Relaxed surfaces of Y6Pt7Zn (R-3)

Miller indices refer to the conventional cell with roughly a = 13.2 Å, c = 5.7 Å. A slab's termination, or an adsorbate's site, needn't be the most stable one. Unless it was free, the lattice is the bulk crystal's, which may come from another functional.

A (11-20) slab (14 Pt, 12 Y and 2 Zn atoms), relaxed in r2SCAN with the first 11 atoms held:
28
Lattice="5.7636 0 0 1.9212 7.5867 0 0 0 27.5756" pbc="T T F"
Pt 5.552 1.385 11.267
Y 2.616 1.794 11.623
Pt 5.552 6.806 12.314
Y 2.616 6.294 12.49
Zn 0.961 3.793 13.355
Pt 3.842 3.793 13.355
Y 5.069 1.293 14.22
Pt 2.132 0.781 14.397
Y 5.069 5.793 15.088
Pt 2.132 6.202 15.443
Y 2.616 3.292 15.953
Y 3.224 5.046 7.8
Pt 6.044 4.636 8.06
Y 1.14 2.018 8.567
Pt 3.984 2.457 8.94
Y 6.352 7.158 9.347
Pt 3.529 7.026 9.829
Pt 2.198 4.381 10.289
Y 5.102 4.304 10.809
Pt 5.486 3.227 16.481
Pt 3.929 0.638 16.893
Y 1.049 0.587 17.154
Pt 4.027 5.471 17.808
Y 6.869 5.478 18.261
Pt 1.594 2.674 18.84
Y 4.384 2.792 19.044
Zn 4.798 7.546 19.378
Pt 5.542 0.311 19.584

A (11-20) slab (28 Pt, 24 Y and 4 Zn atoms), relaxed in r2SCAN with the first 20 atoms held:
56
Lattice="5.7636 0 0 -1.9212 15.1735 0 0 0 28.4406" pbc="T T F"
Pt 5.552 1.385 12.132
Pt 1.71 8.972 12.132
Y 2.616 1.794 12.488
Y 4.537 9.381 12.488
Pt -0.211 6.806 13.179
Pt 1.71 14.393 13.179
Y 2.616 6.294 13.355
Y -1.227 13.88 13.355
Zn 0.961 3.793 14.22
Pt 3.842 3.793 14.22
Pt 0 11.38 14.22
Zn 2.882 11.38 14.22
Y 5.069 1.293 15.085
Y 1.227 8.88 15.085
Pt 2.132 0.781 15.262
Pt 4.054 8.368 15.262
Y -0.695 5.793 15.953
Y 1.227 13.379 15.953
Pt 2.132 6.202 16.308
Pt -1.71 13.788 16.308
Zn 3.82 1.353 7.608
Pt -1.882 15.039 7.802
Y 3.187 5.009 8.647
Y -0.534 12.686 8.584
Pt 0.254 4.653 8.938
Pt 2.248 12.166 8.911
Y 1.068 1.936 9.313
Y 3.103 9.579 9.423
Pt 3.898 2.469 9.833
Pt 0.169 10.03 9.786
Y 0.576 7.166 10.21
Y 2.584 14.691 10.199
Pt 3.517 6.996 10.678
Pt -0.244 14.595 10.785
Pt 4.16 11.979 11.101
Pt 2.194 4.393 11.185
Y 5.107 4.308 11.677
Y 1.285 11.867 11.657
Y 2.558 3.306 16.784
Y -1.265 10.866 16.763
Pt -0.318 3.195 17.339
Pt 1.648 10.78 17.255
Pt 4.087 0.578 17.656
Pt 0.326 8.177 17.762
Y 1.259 0.482 18.241
Y 3.266 8.007 18.231
Pt -0.055 12.705 18.607
Pt 3.674 5.143 18.655
Y 0.74 5.594 19.017
Y 2.775 13.238 19.128
Pt 1.594 3.008 19.53
Pt 3.589 10.521 19.503
Y 0.656 10.164 19.793
Y 4.376 2.487 19.856
Pt 5.724 0.135 20.639
Zn 0.023 13.821 20.833

A (3-2-12) slab (35 Pt, 30 Y and 5 Zn atoms), relaxed in r2SCAN with the first 14 atoms held:
70
Lattice="8.5043 0 0 2.6041 14.1108 0 0 0 25.5838" pbc="T T F"
Pt 5.525 3.977 12.438
Y 8.324 2.692 12.51
Y 5.101 13.084 12.509
Pt 8.168 5.534 12.705
Pt 4.941 10.014 12.706
Y 2.185 10.752 12.694
Pt 2.604 1.874 12.792
Zn 8.158 8.929 12.792
Y 5.627 7.106 12.889
Pt 2.871 7.844 12.878
Pt 8.149 12.324 12.879
Y 5.389 1.055 13.074
Y 2.711 4.774 13.075
Pt 10.791 13.881 13.145
Zn 6.516 5.641 7.065
Y 5.736 0.661 7.829
Y 8.516 3.074 7.829
Y 2.505 11.151 7.811
Pt 2.797 2.146 8.016
Pt 5.494 3.527 7.967
Y 3.11 5.26 8.049
Y 7.864 8.822 8.014
Pt 8.782 5.951 8.107
Pt 2.121 8.108 8.114
Pt 8.523 0.156 8.189
Pt 5.515 10.573 8.182
Pt 8.154 11.892 8.33
Y 5.286 13.339 8.596
Y 4.26 8.655 9.97
Pt 9.706 10.052 10.035
Zn 1.177 1.504 10.133
Pt 6.916 2.026 10.082
Y 6.751 5.149 10.07
Pt 1.282 4.185 10.221
Y 3.983 2.738 10.368
Pt 3.866 11.496 10.366
Y 9.992 13.197 10.5
Pt 7.269 13.982 10.483
Pt 7.088 8.085 10.634
Pt 3.906 5.797 10.707
Y 9.743 7.095 10.69
Y 6.976 10.948 10.701
Y 9.34 6.91 14.882
Pt 9.228 9.773 14.95
Y 6.574 10.763 14.894
Pt 3.907 12.061 14.877
Pt 9.048 3.876 15.1
Y 6.325 4.661 15.084
Y 1.225 1.009 15.216
Pt 3.947 6.362 15.217
Pt 6.53 13.673 15.363
Pt 6.797 1.721 15.501
Zn 4.031 2.243 15.45
Pt 6.61 7.806 15.549
Y 9.565 12.709 15.514
Y 3.553 9.203 15.614
Y 2.526 4.519 16.988
Pt 8.163 5.966 17.253
Pt 5.189 3.592 17.395
Pt 2.297 7.285 17.402
Pt 5.692 9.75 17.47
Pt 7.535 11.907 17.477
Y 4.703 12.598 17.535
Pt 8.219 0.22 17.616
Pt 2.411 1.602 17.568
Y 8.453 9.036 17.57
Y 5.196 0.673 17.755
Y 7.976 3.087 17.755
Y 5.307 6.707 17.773
Zn 9.801 12.217 18.519

A (10-10) slab (21 Pt, 18 Y and 3 Zn atoms), relaxed in r2SCAN with the first 16 atoms held:
42
Lattice="5.7636 0 0 0 13.1406 0 0 0 26.4751" pbc="T T F"
Y 5.069 1.733 11.238
Y 0.695 4.838 11.443
Pt 3.631 4.482 11.853
Y 3.148 7.435 11.944
Pt 0.211 7.612 12.457
Pt 2.132 10.011 12.633
Y 5.069 10.543 12.737
Zn 0.961 0 13.238
Pt 3.842 0 13.238
Y 2.616 2.598 13.739
Pt 5.552 3.13 13.842
Pt 1.71 5.529 14.018
Y 4.537 5.705 14.531
Pt 4.054 8.658 14.623
Y 1.227 8.303 15.032
Y 2.616 11.408 15.237
Y 4.292 11.41 7.854
Y 1.048 0.922 8.235
Pt 1.477 11.258 8.266
Pt 3.917 1.009 8.703
Zn 3.372 7.589 8.81
Pt 0.282 3.547 8.953
Y 3.306 4.127 9.004
Pt 1.349 6.14 9.027
Y 0.684 8.925 9.85
Pt 3.661 9.719 10.079
Pt 5.413 12.116 10.317
Pt 2.174 2.163 10.744
Y 2.528 12.311 10.797
Y 5.157 0.83 15.678
Pt 5.511 10.978 15.731
Pt 2.272 1.025 16.158
Pt 4.024 3.421 16.396
Y 1.237 4.216 16.625
Pt 0.573 7 17.448
Y 4.379 9.014 17.471
Pt 1.639 9.594 17.522
Zn 4.312 5.552 17.665
Pt 3.768 12.132 17.772
Pt 0.444 1.883 18.209
Y 0.873 12.219 18.24
Y 3.393 1.73 18.621

A (14-50) slab (35 Pt, 30 Y and 5 Zn atoms), relaxed in r2SCAN with the first 14 atoms held:
70
Lattice="5.7636 0 0 1.9212 20.0727 0 0 0 25.7892" pbc="T T F"
Pt 5.552 8.444 12.617
Pt 2.132 11.632 12.618
Y 6.458 14.448 12.702
Y 3.148 17.093 12.703
Y 3.148 0.222 12.894
Pt 1.921 2.868 12.895
Zn 4.803 2.868 12.895
Y 0.695 5.513 12.896
Pt 3.631 6.055 12.896
Pt 2.132 19.753 12.893
Y 2.616 8.714 13.086
Y 5.069 11.36 13.087
Pt 3.631 14.176 13.171
Pt 5.975 17.364 13.173
Zn 4.325 7.682 7.061
Pt 6.353 9.019 7.633
Pt 3.235 13.811 7.705
Y 2.717 0.038 7.825
Y 5.116 2.74 7.792
Y 1.383 6.158 7.977
Y 4.329 10.917 7.986
Pt 1.479 11.667 8.005
Y 2.956 16.86 8.032
Pt 4.159 5.402 8.068
Pt 2.209 3.01 8.239
Y 6.015 14.338 8.182
Pt 5.759 17.287 8.212
Pt 7.584 19.909 8.204
Pt 6.087 4.471 10.017
Pt 3.736 1.287 10.13
Y 4.544 7.422 10.125
Y 1.263 9.882 10.207
Pt 1.722 15.8 10.328
Pt 3.81 18.784 10.288
Y 3.12 13.232 10.389
Zn 4.814 16.186 10.408
Pt 5.926 12.546 10.463
Y 6.681 18.582 10.502
Y 0.817 1.543 10.57
Y 3.22 4.203 10.612
Pt 1.719 6.975 10.717
Pt 4.046 10.245 10.724
Pt 1.717 15.563 15.065
Pt 4.044 18.833 15.072
Y 0.622 1.532 15.177
Y 3.026 4.192 15.219
Y 4.846 7.226 15.287
Pt 5.602 13.261 15.326
Zn 0.95 9.621 15.382
Y 2.644 12.576 15.4
Pt 1.954 7.023 15.501
Pt 4.042 10.008 15.461
Y 4.501 15.925 15.582
Pt 5.87 4.448 15.66
Y 6.983 18.386 15.664
Pt 3.519 1.264 15.772
Pt 1.634 2.725 17.55
Pt 3.944 5.899 17.585
Pt 5.769 8.52 17.578
Y 5.512 11.47 17.607
Pt 5.447 0.333 17.721
Y 2.808 8.948 17.757
Pt 4.285 14.14 17.784
Y 1.435 14.891 17.803
Y 4.38 19.649 17.812
Y 4.49 2.995 17.998
Y 1.125 5.697 17.964
Pt 2.529 11.997 18.084
Pt 5.175 16.788 18.156
Zn 7.202 18.125 18.728

A (02-21) slab (21 Pt, 18 Y and 3 Zn atoms), relaxed in r2SCAN with the first 14 atoms held:
42
Lattice="8.5043 0 0 -1.648 8.3431 0 0 0 26.9426" pbc="T T F"
Y 1.137 7.64 11.699
Y 6.749 5.483 11.755
Pt 3.935 6.429 12.137
Pt 1.293 4.862 12.328
Y 3.833 3.302 12.602
Pt 6.589 2.599 12.825
Zn 1.302 1.584 13.219
Pt 4.519 0.57 13.612
Y 5.627 8.21 13.835
Pt -0.337 6.65 14.109
Pt 5.525 5.083 14.301
Y -0.18 3.872 14.738
Y 2.711 6.028 14.682
Pt 2.604 3.169 15.243
Y 4.233 1.934 7.843
Zn 4.69 7.572 7.946
Y 7.097 4.527 8.01
Pt 1.329 2.932 8.147
Pt 7.107 1.682 8.303
Y 1.012 0.079 8.669
Pt 2.288 7.698 8.9
Y 3.105 4.978 9.605
Pt 0.327 5.773 9.62
Pt 5.493 3.401 10.008
Pt 2.949 1.838 10.281
Y 0.149 2.898 10.647
Y 5.828 0.596 10.709
Pt 0.154 0.156 11.384
Y 2.448 0.327 15.785
Y 5.351 2.595 15.767
Pt 8.118 1.318 16.22
Pt 3.899 8.181 16.325
Pt 0.658 5.74 16.799
Y 6.354 6.518 16.85
Pt 7.251 3.764 17.575
Y 1.558 3.082 17.853
Pt 4.022 1.602 18.109
Pt 1.312 0.258 18.296
Y 2.392 7.063 18.483
Zn 4.897 3.982 18.649
Y 6.836 1.013 18.695
Pt 4.953 6.498 19.225

A (41-50) slab (35 Pt, 30 Y and 5 Zn atoms), relaxed in r2SCAN with the first 32 atoms held:
70
Lattice="5.7636 0 0 -1.9212 20.0727 0 0 0 29.412" pbc="T T F"
Y 0.695 8.191 11.964
Pt 3.631 8.694 12.166
Pt 0.211 15.68 12.28
Y 3.148 16.183 12.481
Y 0.695 3.656 12.617
Pt -0.211 11.016 12.793
Pt 3.631 3.23 12.951
Y 2.616 11.093 13.329
Zn -0.961 18.639 13.464
Pt 1.921 18.639 13.464
Y 3.148 6.112 13.6
Pt 2.132 13.976 13.977
Pt 0.211 6.189 14.136
Y -0.695 13.549 14.312
Y 2.616 1.022 14.447
Pt 5.552 1.525 14.649
Pt 2.132 8.511 14.763
Y -0.695 9.014 14.965
Y 0.695 16.56 15.1
Pt 1.71 3.848 15.276
Pt 3.631 16.133 15.435
Y 4.537 3.924 15.812
Zn 0.961 11.47 15.948
Pt 3.842 11.47 15.948
Y 3.148 19.016 16.083
Pt 4.054 6.807 16.461
Pt 0.211 19.093 16.619
Y 1.227 6.381 16.795
Y 2.616 13.926 16.931
Pt -0.211 14.429 17.132
Pt 4.054 1.342 17.246
Y 1.227 1.845 17.448
Y 2.349 17.949 7.859
Pt -0.481 17.869 8.195
Y 0.862 0.516 8.754
Pt 3.734 0.373 9.191
Y -1.137 15.448 9.494
Pt 1.774 15.937 9.787
Y 3.043 3.274 9.94
Pt 0.103 3.005 10.002
Y 4.44 10.818 10.26
Pt 3.471 18.277 10.419
Pt 1.634 10.523 10.622
Zn 4.933 5.549 10.816
Y 0.577 18.324 10.906
Pt 1.897 5.68 11.071
Y 1.301 13.316 11.066
Pt 2.021 1.154 11.468
Pt 4.138 13.37 11.536
Y 4.948 0.72 11.826
Y 2.741 9.317 17.589
Pt 1.79 16.718 17.863
Pt -0.103 8.885 17.955
Y -1.113 16.875 18.166
Pt 0.017 4.375 18.355
Y -0.62 11.816 18.52
Zn 2.78 4.459 18.589
Pt -1.652 19.585 18.809
Pt 2.26 11.818 18.984
Y 1.322 19.266 19.256
Pt 1.768 6.938 19.418
Y 4.596 6.787 19.478
Pt 3.699 14.395 19.606
Y 0.847 14.659 20.01
Pt 4.013 9.759 20.238
Y 1.137 9.477 20.626
Zn 3.019 16.797 20.606
Pt -0.005 17.218 20.646
Pt 0.415 12.117 21.242
Y 3.347 12.318 21.516

A (4-3-11) slab (28 Pt, 24 Y and 4 Zn atoms), relaxed in r2SCAN with the first 24 atoms held:
56
Lattice="8.5043 0 0 -0.9561 12.2033 0 0 0 25.7946" pbc="T T F"
Pt 0.355 9.463 10.997
Pt 4.627 11.448 11.029
Y 3.116 4.769 11.055
Y 7.129 6.949 11.418
Pt 1.915 1.872 11.466
Y 3.403 8.952 11.671
Pt 5.9 4.333 11.803
Y 7.441 11.918 11.934
Pt 1.381 6.794 12.139
Y 4.671 1.717 12.187
Y 0.18 3.897 12.551
Pt 6.217 9.422 12.576
Pt 1.985 11.406 12.608
Zn 4.598 6.499 13.187
Pt 7.212 1.592 13.766
Pt 2.979 3.577 13.798
Y 0.511 9.102 13.823
Pt 7.815 6.205 14.234
Y 4.525 11.282 14.186
Y 1.755 1.081 14.439
Pt 3.296 8.666 14.571
Y 5.793 4.047 14.703
Pt 7.281 11.127 14.907
Y 2.067 6.05 14.956
Zn 0.394 9.804 8.271
Y 5.732 0.408 8.423
Pt 3.12 4.852 8.35
Pt 7.48 7.323 8.639
Y 1.274 2.676 8.725
Y 5.916 4.78 8.788
Pt 3.319 9.835 8.849
Y 1.735 7.274 9.075
Pt 8.403 0.136 9.159
Pt 4.138 2.383 9.413
Y 6.172 9.607 9.474
Pt 4.587 7.126 9.733
Pt 0.102 4.902 9.856
Y 1.781 11.859 9.866
Zn 7.147 2.397 10.251
Pt 4.533 1.543 15.269
Y 6.058 8.145 15.289
Pt 0.293 3.637 15.391
Zn 2.057 10.533 16.056
Pt 0.511 7.987 16.513
Y 7.537 1.296 16.584
Pt 4.653 5.728 16.779
Y 2.748 3.285 16.949
Pt 5.156 10.577 16.929
Pt 1.832 0.4 17.119
Y 7.575 5.527 17.309
Pt 5.557 3.096 17.497
Y 3.349 8.265 17.544
Y -0.589 10.222 17.644
Pt 1.906 5.854 17.736
Y 4.494 0.344 17.88
Pt 6.131 7.993 17.977

A (21-30) slab (56 Pt, 48 Y and 8 Zn atoms), relaxed in r2SCAN with the first 66 atoms held:
112
Lattice="5.7636 0 0 0 34.7669 0 0 0 29.8613" pbc="T T F"
Pt 2.132 0.278 11.905
Pt 2.132 29.524 11.902
Y 4.537 10.125 11.951
Y 4.537 14.707 11.953
Pt 1.921 4.967 12.063
Zn 4.803 4.967 12.063
Pt 1.71 9.655 12.222
Pt 1.71 15.176 12.225
Y 5.069 29.993 12.173
Y 5.069 34.575 12.175
Y 4.537 24.835 12.285
Pt 2.132 19.865 12.383
Pt 3.631 17.385 13.177
Y 1.227 12.416 13.275
Pt 4.054 22.074 13.335
Pt 4.054 27.595 13.338
Y 0.695 2.675 13.385
Y 0.695 7.257 13.387
Zn 0.961 32.284 13.497
Pt 3.842 32.284 13.497
Y 1.227 22.543 13.607
Y 1.227 27.125 13.609
Pt 3.631 2.205 13.655
Pt 3.631 7.726 13.658
Y 0.695 17.384 13.719
Pt 4.054 12.415 13.817
Pt 5.552 9.935 14.611
Y 3.148 4.966 14.709
Pt 0.211 14.624 14.769
Pt 0.211 20.145 14.772
Y 2.616 29.992 14.819
Y 2.616 34.574 14.821
Pt 0 24.833 14.931
Zn 2.882 24.833 14.931
Y 3.148 15.093 15.041
Y 3.148 19.675 15.043
Pt 5.552 0.276 15.092
Pt 5.552 29.522 15.089
Y 2.616 9.934 15.153
Pt 0.211 4.965 15.251
Pt 1.71 2.485 16.044
Y 5.069 32.282 16.143
Pt 2.132 7.174 16.203
Pt 2.132 12.695 16.206
Y 4.537 22.542 16.253
Y 4.537 27.124 16.254
Pt 1.921 17.383 16.364
Zn 4.803 17.383 16.364
Y 5.069 7.643 16.474
Y 5.069 12.225 16.476
Pt 1.71 22.072 16.523
Pt 1.71 27.593 16.526
Y 4.537 2.484 16.586
Pt 2.132 32.282 16.684
Pt 3.631 29.802 17.478
Pt 4.054 5.245 17.64
Y 1.227 24.832 17.576
Pt 4.054 34.491 17.637
Y 0.695 15.092 17.686
Y 0.695 19.674 17.688
Zn 0.961 9.933 17.798
Pt 3.842 9.933 17.798
Y 1.227 0.193 17.908
Y 1.227 4.775 17.91
Pt 3.631 14.622 17.957
Pt 3.631 20.143 17.96
Y 4.302 32.424 7.832
Pt 1.487 32.214 8.137
Y 0.989 0.06 9.087
Y 0.778 29.658 9.107
Y 0.627 24.993 9.231
Pt 3.694 30.123 9.436
Pt 3.85 34.699 9.539
Pt 3.566 24.632 9.557
Y 3.241 27.364 10.357
Pt 5.436 32.307 10.385
Y 2.692 22.162 10.581
Pt 0.167 2.253 10.678
Y 2.504 17.554 10.657
Y 3.111 2.672 10.757
Pt 5.624 22.654 10.836
Pt 0.31 27.34 10.842
Y 2.538 32.302 10.909
Pt 5.462 17.173 10.957
Y 5.117 19.899 11.805
Pt 1.661 24.829 11.799
Y 0.741 29.854 17.932
Pt 4.119 24.836 18.095
Pt 0.246 32.47 18.908
Pt 0.076 2.5 19.032
Y 3.183 17.401 18.978
Pt 5.682 22.377 19.025
Pt 5.613 27.22 19.006
Y 2.629 12.259 19.125
Zn 3.145 2.426 19.175
Pt 5.56 12.544 19.159
Y 2.792 22.399 19.267
Y 3.229 32.03 19.324
Y 2.766 27.441 19.397
Pt 0.295 17.361 19.466
Pt 1.998 15.096 20.345
Pt 1.778 19.819 20.425
Zn 4.969 29.394 20.416
Pt 1.869 29.85 20.44
Pt 2.182 24.79 20.468
Y 4.873 14.798 20.733
Y 5.153 24.866 20.729
Y 4.707 19.998 20.853
Zn 1.006 22.226 21.587
Pt 4.241 17.338 21.736
Pt 3.989 22.548 21.74
Y 1.42 17.454 22.015
